Relaxed structures from a DFT study of these cases:
- tetrakis(dimethylamido)hafnium adsorbed on a full inhibitor layer of methanethiol (bound by MeSH → CH3S* + ½ H2; 8.1 per nm²) on bare W(110)
- the reaction Hf(NMe2)4 → C8H23HfN4* + H* (by C-H scission; Hf(NMe2)4 = tetrakis(dimethylamido)hafnium) at a full inhibitor layer of methanethiol (bound by MeSH → CH3S* + ½ H2; 8.1 per nm²) on bare W(110)
- the reaction Hf(NMe2)4 → Hf(NMe2)3* + NMe2* (Hf(NMe2)4 = tetrakis(dimethylamido)hafnium) at a full inhibitor layer of methanethiol (bound by MeSH → CH3S* + ½ H2; 8.1 per nm²) on bare W(110)
- the reaction [CH3S]* + Hf(NMe2)4 → NMe2* + [CH3S]Hf(NMe2)3 (Hf(NMe2)4 = tetrakis(dimethylamido)hafnium) at a full inhibitor layer of methanethiol (bound by MeSH → CH3S* + ½ H2; 8.1 per nm²) on bare W(110)
- tetrakis(dimethylamido)hafnium adsorbed on a full inhibitor layer of methanethiol (bound by MeSH → CH3S* + ½ H2; 8.1 per nm²), less one molecule per cell, on bare W(110)
- the reaction Hf(NMe2)4 → C8H23HfN4* + H* (by C-H scission; Hf(NMe2)4 = tetrakis(dimethylamido)hafnium) at a full inhibitor layer of methanethiol (bound by MeSH → CH3S* + ½ H2; 8.1 per nm²), less one molecule per cell, on bare W(110)
- the reaction Hf(NMe2)4 → Hf(NMe2)3* + NMe2* (Hf(NMe2)4 = tetrakis(dimethylamido)hafnium) at a full inhibitor layer of methanethiol (bound by MeSH → CH3S* + ½ H2; 8.1 per nm²), less one molecule per cell, on bare W(110)
- the reaction [CH3S]* + Hf(NMe2)4 → NMe2* + [CH3S]Hf(NMe2)3 (Hf(NMe2)4 = tetrakis(dimethylamido)hafnium) at a full inhibitor layer of methanethiol (bound by MeSH → CH3S* + ½ H2; 8.1 per nm²), less one molecule per cell, on bare W(110)

They can include metastable forms and reference structures, such as a clean host or a free molecule. Learned potentials proposed many of the starting structures, and made any amorphous part.

A slab (C20H60HfN4S12W84, net moment 1 μB), relaxed in r2SCAN+rVV10 with the first 42 atoms held:
181
Lattice="12.9382 0 0 -5.9863 11.47 0 0 0 32.5" pbc="T T F"
W 3.862 0.273 6
W 11.586 0.819 6
W 6.373 1.365 6
W 1.159 1.912 6
W 8.883 2.458 6
W 3.669 3.004 6
W -1.545 3.55 6
W 6.179 4.096 6
W 0.965 4.643 6
W 8.69 5.189 6
W 3.476 5.735 6
W -1.738 6.281 6
W 5.986 6.827 6
W 0.772 7.374 6
W 8.497 7.92 6
W 3.283 8.466 6
W -1.931 9.012 6
W 5.793 9.558 6
W 0.579 10.104 6
W -4.635 10.651 6
W 3.09 11.197 6
W 0 0 8.235
W 7.724 0.546 8.235
W 2.51 1.092 8.235
W 10.235 1.639 8.235
W 5.021 2.185 8.235
W -0.193 2.731 8.235
W 7.531 3.277 8.235
W 2.317 3.823 8.235
W 10.042 4.37 8.235
W 4.828 4.916 8.235
W -0.386 5.462 8.235
W 7.338 6.008 8.235
W 2.124 6.554 8.235
W -3.09 7.101 8.235
W 4.635 7.647 8.235
W -0.579 8.193 8.235
W 7.145 8.739 8.235
W 1.931 9.285 8.235
W -3.283 9.832 8.235
W 4.441 10.378 8.235
W -0.772 10.924 8.235
W 11.614 0.819 10.442
W 8.932 2.448 10.414
W 0.982 4.638 10.411
W 3.444 5.744 10.436
W 8.453 7.924 10.431
W 5.792 9.569 10.432
W -4.625 10.646 10.421
W 3.089 11.18 10.448
W 3.897 0.289 10.518
W 6.394 1.366 10.492
W 1.167 1.914 10.492
W 3.698 3.007 10.492
W -1.516 3.566 10.505
W 6.179 4.077 10.496
W 8.694 5.199 10.516
W -1.745 6.3 10.48
W 5.957 6.804 10.464
W 0.746 7.397 10.506
W 3.271 8.49 10.455
W -1.942 9.008 10.515
W 0.555 10.089 10.509
W 7.091 8.768 12.543
W 7.709 0.528 12.599
W 2.479 1.035 12.576
W 10.206 1.642 12.589
W 2.173 6.606 12.597
W 4.647 7.747 12.611
W 4.413 10.434 12.647
W 7.821 3.238 12.661
W 2.296 3.798 12.703
W 10.179 4.501 12.691
W 4.637 5.074 12.69
W -0.128 5.331 12.68
W 7.249 5.997 12.692
W -3.362 7.237 12.742
W -0.628 8.104 12.75
W -3.354 9.842 12.688
W 6.9 11.459 12.682
W -0.18 2.607 12.766
W 1.921 9.29 12.797
W -0.856 10.9 12.791
W 5.178 2.264 12.882
H -5.099 10.063 13.692
S -1.737 6.269 14.146
S 6.236 4.115 14.166
S 3.329 2.379 14.357
S 9.446 2.991 14.428
S 6.271 0.767 14.482
S 0.69 4.071 14.524
S 3.77 6.426 14.477
S 3.581 9.649 14.74
S 12.287 0.964 14.792
S 8.135 6.897 14.783
S 0.468 8.927 14.767
S -2.487 10.665 14.779
H 6.383 8.566 15.323
H 8.723 0.328 15.508
H 1.115 6.705 15.616
H 1.624 0.605 15.697
C 7.366 8.301 15.717
H -2.446 8.417 15.709
H 8.026 9.162 15.66
C -1.862 6.06 15.95
C 6.473 4.121 15.967
C 1.095 7.72 16.011
C 3.263 10.97 15.977
C 0.615 0.628 16.104
H -1.732 5.005 16.149
C -2.315 9.411 16.117
C 3.507 2.695 16.157
H 6.825 3.132 16.242
H 7.227 4.882 16.174
H -2.863 6.379 16.233
H 5.443 6.499 16.207
C 4.371 6.673 16.207
C 6.084 0.425 16.281
C 9.528 2.993 16.271
H 3.297 3.751 16.33
H 2.105 8.035 16.267
H 4.236 11.309 16.331
H 4.526 2.454 16.436
C 0.444 3.952 16.359
H -1.098 6.655 16.437
H 0.492 10.894 16.44
H 5.025 0.454 16.527
H 10.557 2.748 16.53
H 5.537 4.355 16.459
H 4.164 7.709 16.474
H -5.619 11.106 16.488
H -0.494 3.434 16.552
H -1.349 9.508 16.611
H 2.82 2.051 16.703
H 8.869 2.213 16.652
H 9.242 3.971 16.653
H 1.263 3.387 16.786
H 0.438 4.959 16.763
H 7.277 7.961 16.754
H -3.112 9.637 16.828
H 2.683 10.542 16.799
H 6.652 1.159 16.854
H 0.519 1.35 16.918
H 3.854 5.981 16.873
H 0.461 7.797 16.899
H 10.996 1.313 18.032
H 2.196 5.575 18.401
H 12.063 0.1 18.73
H 4.285 1.352 18.715
H -4.454 10.234 18.668
H -1.775 10.95 18.803
C 3.734 0.446 18.918
C 11.468 0.984 18.967
H -1.815 3.714 19.016
H 0.617 5.119 19.042
H 4.217 4.252 19.165
C 1.679 5.174 19.286
N 2.457 0.537 19.383
N -0.643 2.019 19.547
C -4.201 10.733 19.612
H 10.662 0.683 19.652
N 2.191 3.878 19.666
C -1.405 3.201 19.9
C 3.595 3.958 20.026
Hf 1.299 2.093 20.095
H 1.805 5.913 20.093
H -3.576 10.059 20.209
H -5.133 10.887 20.17
H 3.972 2.988 20.372
H -0.775 3.927 20.434
H 10.691 2.959 20.565
H 3.774 4.687 20.83
H 3.395 1.454 22.115
N 1.314 1.782 22.114
H -0.737 2.017 22.487
C 2.557 1.535 22.814
C 0.196 1.841 23.027
H 2.52 0.591 23.38
H 2.795 2.334 23.533
H 0.082 0.9 23.588
H 0.314 2.645 23.771

A slab (C19H57HfN4S11W84), relaxed in r2SCAN+rVV10 with the first 42 atoms held:
176
Lattice="12.9382 0 0 -5.9863 11.47 0 0 0 30" pbc="T T F"
W 3.862 0.273 6
W 11.586 0.819 6
W 6.373 1.365 6
W 1.159 1.912 6
W 8.883 2.458 6
W 3.669 3.004 6
W -1.545 3.55 6
W 6.179 4.096 6
W 0.965 4.643 6
W 8.69 5.189 6
W 3.476 5.735 6
W -1.738 6.281 6
W 5.986 6.827 6
W 0.772 7.374 6
W 8.497 7.92 6
W 3.283 8.466 6
W -1.931 9.012 6
W 5.793 9.558 6
W 0.579 10.104 6
W -4.635 10.651 6
W 3.09 11.197 6
W 0 0 8.235
W 7.724 0.546 8.235
W 2.51 1.092 8.235
W 10.235 1.639 8.235
W 5.021 2.185 8.235
W -0.193 2.731 8.235
W 7.531 3.277 8.235
W 2.317 3.823 8.235
W 10.042 4.37 8.235
W 4.828 4.916 8.235
W -0.386 5.462 8.235
W 7.338 6.008 8.235
W 2.124 6.554 8.235
W -3.09 7.101 8.235
W 4.635 7.647 8.235
W -0.579 8.193 8.235
W 7.145 8.739 8.235
W 1.931 9.285 8.235
W -3.283 9.832 8.235
W 4.441 10.378 8.235
W -0.772 10.924 8.235
W 8.909 2.462 10.433
W 6.174 4.101 10.446
W 3.452 5.737 10.444
W 8.458 7.92 10.429
W -1.927 8.999 10.443
W -4.605 10.634 10.423
W 3.877 0.288 10.49
W 11.595 0.813 10.473
W 6.378 1.368 10.478
W 1.165 1.916 10.486
W 3.678 3.01 10.46
W -1.554 3.527 10.515
W 0.967 4.618 10.45
W 8.687 5.2 10.473
W -1.741 6.27 10.457
W 5.967 6.824 10.505
W 0.759 7.4 10.468
W 3.281 8.495 10.495
W 5.781 9.574 10.453
W 0.573 10.094 10.502
W 3.098 11.195 10.53
W 7.556 3.334 12.503
W -3.11 7.13 12.549
W -5.925 11.398 12.542
W -0.34 5.412 12.576
W 2.119 6.526 12.585
W 4.657 7.735 12.619
W -3.273 9.793 12.628
W -0.782 10.899 12.623
W 7.675 0.604 12.673
W 2.571 1.065 12.671
W 5.027 2.22 12.746
W 2.269 3.743 12.708
W 4.708 4.914 12.718
W -0.595 8.127 12.744
W 7.176 8.729 12.668
W 10.109 1.761 12.79
W -0.164 2.678 12.759
W 10.059 4.427 12.783
W 7.295 6.04 12.757
W 1.916 9.297 12.841
W 4.441 10.455 12.791
S 11.659 0.682 14.313
S 6.369 4.272 14.325
S -1.758 6.359 14.327
S 3.678 6.326 14.37
S 6.012 0.849 14.471
S 7.699 7.592 14.749
S -3.005 11.066 14.679
S 9.452 3.114 14.78
S 1.003 3.73 14.779
S 0.321 9.026 14.775
S 3.441 9.556 14.827
H -5.235 10.448 15.431
H 0.915 6.756 15.489
H 8.771 0.323 15.611
H 1.581 1.541 15.651
H 5.442 7.973 15.668
H -1.259 3.373 15.829
C -4.263 10.532 15.911
C 0.884 7.741 15.957
C 2.777 10.785 16.028
C 11.66 0.43 16.132
C 1.612 2.546 16.056
C 6.415 3.921 16.128
C -2.082 6.771 16.106
C 6.423 7.748 16.079
C 10.642 3.417 16.157
C 3.622 5.969 16.171
H -1.979 7.854 16.185
H 1.752 10.491 16.244
C 5.634 0.576 16.262
H 2.647 2.804 16.287
H 7.206 3.182 16.252
H 2.748 5.341 16.335
H -3.115 6.481 16.293
H 1.88 8.032 16.285
H -3.956 9.548 16.261
H 5.729 10.824 16.288
H 5.446 3.526 16.427
H -0.449 10.976 16.433
H 10.74 0.83 16.535
H -0.411 0.937 16.544
H 4.692 1.084 16.463
H 10.415 4.412 16.526
H 4.535 5.459 16.453
H 6.667 4.833 16.665
H 6.396 6.846 16.69
H 3.536 6.914 16.702
H 6.756 8.579 16.707
H -4.277 11.236 16.745
H 6.452 1.001 16.844
H -1.379 6.253 16.756
H 0.205 7.742 16.81
H 3.372 10.719 16.938
H 0.993 2.645 16.952
H 10.444 2.707 16.959
H 0.725 5.202 17.57
H -2.212 10.21 17.873
H -3.59 8.113 18.027
H 0.847 9.29 18.297
H 1.695 6.367 18.488
H -1.461 4.433 18.575
C 1 5.529 18.588
H 2.544 9.07 18.737
C -2.083 10.117 18.961
H 1.547 4.693 19.055
C -3.337 8.077 19.096
C 1.578 9.459 19.097
H -1.144 10.608 19.229
H 1.683 10.55 19.207
N -0.158 5.912 19.363
H -3.303 7.02 19.386
N -2.079 8.733 19.387
H -2.901 10.681 19.434
C -1.064 4.796 19.535
H -4.17 8.543 19.644
H -0.566 3.942 20.022
H -1.915 5.076 20.165
Hf -0.54 7.719 20.257
N 1.156 8.83 20.33
H 3.078 8.716 21.203
C 2.067 9.091 21.421
H 2.157 10.168 21.624
N -1.154 7.249 22.132
H -2.933 8.345 22.247
H 0.53 6.002 22.316
H 1.717 8.607 22.334
C -2.345 7.648 22.847
C -0.352 6.309 22.889
H -0.915 5.395 23.135
H -2.982 6.783 23.09
H 0.001 6.741 23.836
H -2.1 8.143 23.798

A slab (C19H57HfN4S11W84), relaxed in r2SCAN+rVV10 with the first 42 atoms held:
176
Lattice="12.9382 0 0 -5.9863 11.47 0 0 0 30" pbc="T T F"
W 3.862 0.273 6
W 11.586 0.819 6
W 6.373 1.365 6
W 1.159 1.912 6
W 8.883 2.458 6
W 3.669 3.004 6
W -1.545 3.55 6
W 6.179 4.096 6
W 0.965 4.643 6
W 8.69 5.189 6
W 3.476 5.735 6
W -1.738 6.281 6
W 5.986 6.827 6
W 0.772 7.374 6
W 8.497 7.92 6
W 3.283 8.466 6
W -1.931 9.012 6
W 5.793 9.558 6
W 0.579 10.104 6
W -4.635 10.651 6
W 3.09 11.197 6
W 0 0 8.235
W 7.724 0.546 8.235
W 2.51 1.092 8.235
W 10.235 1.639 8.235
W 5.021 2.185 8.235
W -0.193 2.731 8.235
W 7.531 3.277 8.235
W 2.317 3.823 8.235
W 10.042 4.37 8.235
W 4.828 4.916 8.235
W -0.386 5.462 8.235
W 7.338 6.008 8.235
W 2.124 6.554 8.235
W -3.09 7.101 8.235
W 4.635 7.647 8.235
W -0.579 8.193 8.235
W 7.145 8.739 8.235
W 1.931 9.285 8.235
W -3.283 9.832 8.235
W 4.441 10.378 8.235
W -0.772 10.924 8.235
W 8.909 2.463 10.436
W 6.175 4.103 10.445
W 3.452 5.737 10.446
W 8.458 7.92 10.427
W -1.927 8.999 10.442
W -4.606 10.634 10.421
W 3.877 0.287 10.488
W 11.594 0.814 10.475
W 6.377 1.368 10.476
W 1.164 1.916 10.487
W 3.677 3.011 10.456
W -1.555 3.527 10.516
W 0.968 4.617 10.451
W 8.688 5.2 10.474
W -1.74 6.27 10.457
W 5.966 6.823 10.509
W 0.76 7.4 10.468
W 3.282 8.495 10.496
W 5.78 9.574 10.454
W 0.572 10.094 10.503
W 3.097 11.196 10.53
W 7.552 3.343 12.506
W -3.107 7.131 12.548
W -5.925 11.396 12.543
W -0.336 5.411 12.577
W 2.122 6.526 12.585
W 4.653 7.734 12.62
W -3.274 9.789 12.622
W -0.785 10.898 12.629
W 7.676 0.61 12.669
W 2.572 1.066 12.669
W 5.018 2.218 12.727
W 2.272 3.742 12.711
W 4.714 4.908 12.723
W -0.591 8.125 12.745
W 7.177 8.734 12.667
W 10.104 1.764 12.797
W -0.164 2.675 12.758
W 10.065 4.43 12.787
W 7.303 6.052 12.759
W 1.916 9.3 12.84
W 4.441 10.457 12.792
S 11.656 0.664 14.318
S 6.391 4.31 14.326
S -1.751 6.36 14.321
S 3.669 6.311 14.379
S 6.022 0.882 14.456
S -2.955 11.052 14.661
S 9.474 3.132 14.8
S 1.009 3.697 14.782
S 7.686 7.607 14.755
S 0.316 9.048 14.772
S 3.433 9.559 14.822
H -5.14 10.424 15.549
H 8.788 0.324 15.634
H 1.618 1.491 15.581
H 0.857 6.791 15.557
H 5.452 8.162 15.632
H -1.222 3.144 15.842
C 1.62 2.481 16.025
C 0.882 7.793 15.989
C 6.371 7.757 16.049
C -4.139 10.502 15.967
C 2.777 10.781 16.036
C 11.681 0.367 16.133
C 6.367 3.928 16.119
C -2.058 6.772 16.103
C 5.651 0.622 16.244
C 10.698 3.357 16.163
C 3.539 5.93 16.177
H -1.958 7.854 16.176
H 1.747 10.498 16.244
H 2.644 2.754 16.287
H 7.24 3.299 16.292
H 5.441 3.398 16.333
H 2.579 5.436 16.319
H -3.082 6.471 16.309
H 1.902 8.056 16.262
H -3.812 9.513 16.289
H 5.707 10.756 16.259
H 4.7 1.114 16.444
H -0.415 11.023 16.419
H -0.358 0.823 16.536
H 10.634 4.389 16.494
H 4.355 5.273 16.453
H 6.182 6.795 16.523
H 10.791 0.797 16.57
H 6.445 4.847 16.693
H -1.337 6.256 16.735
H 3.592 6.866 16.729
H 6.462 1.063 16.823
H 6.775 8.442 16.8
H -4.098 11.205 16.802
H 0.987 2.527 16.914
H 0.239 7.857 16.867
H 3.368 10.694 16.949
H 10.397 2.713 16.989
H 0.499 4.717 17.42
H 8.161 5.955 17.588
H -0.927 9.586 17.716
H 9.086 4.624 18.298
H 0.918 6.193 18.296
H -2.511 9.07 18.299
C 0.63 5.148 18.425
C 8.493 5.509 18.538
C -1.506 9.35 18.622
H -1.02 3.043 18.693
H 8.13 8.174 18.843
H 1.472 4.619 18.9
H 1.111 8.881 19.044
H 7.59 5.177 19.075
N -0.575 5.047 19.219
H -1.584 10.282 19.205
N 9.263 6.442 19.32
N -0.892 8.285 19.38
C -0.877 3.678 19.58
C 8.491 7.604 19.714
C 0.418 8.656 19.871
Hf -1.753 6.529 19.954
H -0.072 3.227 20.181
H -1.797 3.625 20.174
H 7.614 7.331 20.321
H -3.839 8.293 20.318
H 0.862 7.841 20.454
H 0.382 9.544 20.52
H 0.347 5.868 21.983
N -1.711 6.297 21.988
H 9.185 6.606 22.363
C -0.478 6.008 22.688
C -2.825 6.405 22.903
H -0.557 5.085 23.283
H -0.194 6.816 23.381
H 9.967 5.476 23.476
H -2.68 7.214 23.635

A slab (C11H33S11W84), relaxed in r2SCAN+rVV10 with the first 42 atoms held:
139
Lattice="12.9382 0 0 -5.9863 11.47 0 0 0 25" pbc="T T F"
W 3.862 0.273 6
W 11.586 0.819 6
W 6.373 1.365 6
W 1.159 1.912 6
W 8.883 2.458 6
W 3.669 3.004 6
W -1.545 3.55 6
W 6.179 4.096 6
W 0.965 4.643 6
W 8.69 5.189 6
W 3.476 5.735 6
W -1.738 6.281 6
W 5.986 6.827 6
W 0.772 7.374 6
W 8.497 7.92 6
W 3.283 8.466 6
W -1.931 9.012 6
W 5.793 9.558 6
W 0.579 10.104 6
W -4.635 10.651 6
W 3.09 11.197 6
W 0 0 8.235
W 7.724 0.546 8.235
W 2.51 1.092 8.235
W 10.235 1.639 8.235
W 5.021 2.185 8.235
W -0.193 2.731 8.235
W 7.531 3.277 8.235
W 2.317 3.823 8.235
W 10.042 4.37 8.235
W 4.828 4.916 8.235
W -0.386 5.462 8.235
W 7.338 6.008 8.235
W 2.124 6.554 8.235
W -3.09 7.101 8.235
W 4.635 7.647 8.235
W -0.579 8.193 8.235
W 7.145 8.739 8.235
W 1.931 9.285 8.235
W -3.283 9.832 8.235
W 4.441 10.378 8.235
W -0.772 10.924 8.235
W 8.909 2.463 10.436
W 6.175 4.102 10.447
W 3.453 5.736 10.446
W 8.458 7.92 10.427
W -1.927 9 10.444
W -4.606 10.635 10.421
W 3.877 0.286 10.488
W 11.594 0.814 10.474
W 6.378 1.367 10.478
W 1.164 1.917 10.484
W 3.678 3.01 10.458
W -1.555 3.527 10.514
W 0.968 4.618 10.452
W 8.687 5.199 10.474
W -1.74 6.269 10.456
W 5.966 6.824 10.506
W 0.76 7.4 10.467
W 3.282 8.494 10.495
W 5.78 9.574 10.453
W 0.572 10.094 10.504
W 3.097 11.196 10.531
W 7.547 3.338 12.508
W -3.107 7.13 12.547
W -5.926 11.401 12.543
W -0.341 5.412 12.577
W 2.122 6.527 12.585
W 4.655 7.731 12.62
W -3.277 9.79 12.621
W -0.785 10.901 12.632
W 7.676 0.607 12.673
W 2.568 1.068 12.666
W 5.017 2.211 12.732
W 2.271 3.743 12.709
W 4.721 4.905 12.724
W -0.592 8.125 12.745
W 7.175 8.736 12.665
W 10.111 1.761 12.794
W -0.164 2.68 12.755
W 10.061 4.425 12.783
W 7.305 6.052 12.759
W 1.917 9.297 12.839
W 4.441 10.454 12.789
S 11.657 0.659 14.32
S 6.401 4.316 14.335
S -1.758 6.366 14.328
S 3.672 6.313 14.377
S 6.019 0.875 14.471
S 7.699 7.612 14.746
S -2.967 11.067 14.657
S 9.472 3.119 14.793
S 1.004 3.722 14.776
S 0.321 9.042 14.771
S 3.438 9.557 14.821
H -5.145 10.402 15.529
H 8.796 0.324 15.628
H 1.573 1.524 15.629
H 0.833 6.78 15.574
H 5.471 8.129 15.659
H -1.228 3.231 15.836
C 1.617 2.527 16.038
C 0.892 7.786 15.989
C -4.152 10.517 15.958
C 2.782 10.781 16.032
C 11.685 0.38 16.135
C 6.428 3.929 16.131
C -2.074 6.784 16.111
C 6.404 7.74 16.061
C 10.682 3.375 16.163
C 3.574 5.944 16.177
H -1.979 7.866 16.183
H 1.924 8.031 16.227
H 1.751 10.5 16.237
C 5.629 0.591 16.259
H 2.657 2.775 16.257
H 7.25 3.224 16.255
H 2.625 5.435 16.339
H -3.099 6.481 16.317
H -3.803 9.548 16.312
H 5.726 10.77 16.273
H 5.474 3.48 16.398
H 4.409 5.306 16.444
H -0.468 10.991 16.426
H -0.361 0.852 16.533
H 4.694 1.111 16.457
H 10.551 4.397 16.505
H 6.242 6.774 16.535
H 10.789 0.802 16.568
H 6.623 4.837 16.697
H -1.351 6.272 16.742
H 3.621 6.885 16.719
H 6.448 1.005 16.847
H 6.808 8.431 16.806
H -4.144 11.241 16.776
H 1.01 2.625 16.941
H 0.279 7.883 16.885
H 3.369 10.694 16.946
H 10.422 2.705 16.982

A slab (C11H33S11W84), relaxed in r2SCAN+rVV10 with the first 42 atoms held:
139
Lattice="12.9382 0 0 -5.9863 11.47 0 0 0 25" pbc="T T F"
W 3.862 0.273 6
W 11.586 0.819 6
W 6.373 1.365 6
W 1.159 1.912 6
W 8.883 2.458 6
W 3.669 3.004 6
W -1.545 3.55 6
W 6.179 4.096 6
W 0.965 4.643 6
W 8.69 5.189 6
W 3.476 5.735 6
W -1.738 6.281 6
W 5.986 6.827 6
W 0.772 7.374 6
W 8.497 7.92 6
W 3.283 8.466 6
W -1.931 9.012 6
W 5.793 9.558 6
W 0.579 10.104 6
W -4.635 10.651 6
W 3.09 11.197 6
W 0 0 8.235
W 7.724 0.546 8.235
W 2.51 1.092 8.235
W 10.235 1.639 8.235
W 5.021 2.185 8.235
W -0.193 2.731 8.235
W 7.531 3.277 8.235
W 2.317 3.823 8.235
W 10.042 4.37 8.235
W 4.828 4.916 8.235
W -0.386 5.462 8.235
W 7.338 6.008 8.235
W 2.124 6.554 8.235
W -3.09 7.101 8.235
W 4.635 7.647 8.235
W -0.579 8.193 8.235
W 7.145 8.739 8.235
W 1.931 9.285 8.235
W -3.283 9.832 8.235
W 4.441 10.378 8.235
W -0.772 10.924 8.235
W 8.912 2.453 10.412
W 3.438 5.746 10.412
W 8.455 7.924 10.417
W 5.784 9.572 10.445
W -4.603 10.63 10.419
W 3.882 0.288 10.485
W 11.598 0.806 10.463
W 6.386 1.385 10.498
W 1.169 1.911 10.47
W 3.685 3.013 10.46
W -1.528 3.548 10.541
W 6.178 4.095 10.472
W 0.967 4.634 10.453
W 8.686 5.179 10.501
W -1.74 6.288 10.472
W 5.965 6.816 10.499
W 0.744 7.394 10.493
W 3.279 8.497 10.491
W -1.931 9 10.45
W 0.57 10.091 10.496
W 3.096 11.185 10.514
W -3.18 7.18 12.532
W -5.904 11.373 12.529
W 7.765 3.261 12.638
W 2.277 3.7 12.642
W 2.167 6.587 12.596
W 4.665 7.768 12.619
W -3.282 9.83 12.641
W -0.792 10.886 12.62
W 7.668 0.54 12.658
W 2.583 1.067 12.669
W 10.109 1.704 12.7
W 5.081 2.257 12.734
W -0.211 2.579 12.75
W 4.565 5.028 12.69
W 7.252 6.004 12.714
W -0.6 8.12 12.75
W 7.164 8.701 12.664
W 10.148 4.511 12.754
W -0.162 5.344 12.758
W 4.449 10.448 12.791
W 1.922 9.3 12.859
S 6.157 4.132 14.135
S -1.79 6.354 14.24
S 11.706 0.774 14.273
S 3.661 6.368 14.445
S 5.999 0.819 14.451
S 9.298 3.12 14.513
S 0.775 3.942 14.497
S 7.697 7.523 14.731
S -3.046 11.121 14.701
S 0.315 9.044 14.785
S 3.454 9.604 14.847
H -5.297 10.504 15.413
H 8.79 0.389 15.561
H 0.902 6.812 15.59
H 5.456 7.8 15.721
C 6.191 3.9 15.937
C -4.354 10.704 15.92
C -2.043 6.533 16.044
C 0.887 7.811 16.025
C 2.819 10.871 16.023
C 11.696 0.735 16.111
H 6.854 3.063 16.128
C 6.47 7.728 16.106
C 5.607 0.591 16.249
H 3.231 4.775 16.175
C 3.577 5.808 16.207
H -3.077 6.256 16.23
H 5.183 3.666 16.264
C 0.581 3.797 16.332
H -1.894 7.587 16.272
H 1.896 8.11 16.308
H 1.804 10.577 16.287
H 4.698 1.157 16.443
C 9.425 3.388 16.351
H 6.563 4.811 16.402
H -4.026 9.801 16.438
H -0.538 10.999 16.429
H 5.677 11.159 16.411
H -0.326 1.205 16.453
H 10.818 1.266 16.463
H 1.543 0.056 16.633
H 10.474 3.504 16.613
H -0.463 3.601 16.571
H 8.88 4.299 16.589
H -1.339 5.902 16.582
H 6.735 8.66 16.608
H 1.211 2.969 16.658
H 4.563 5.881 16.653
H 2.876 6.437 16.748
H 6.447 0.969 16.832
H 0.912 4.728 16.794
H 6.573 6.909 16.822
H 8.989 2.535 16.871
H 0.232 7.862 16.896
H 3.448 10.854 16.914
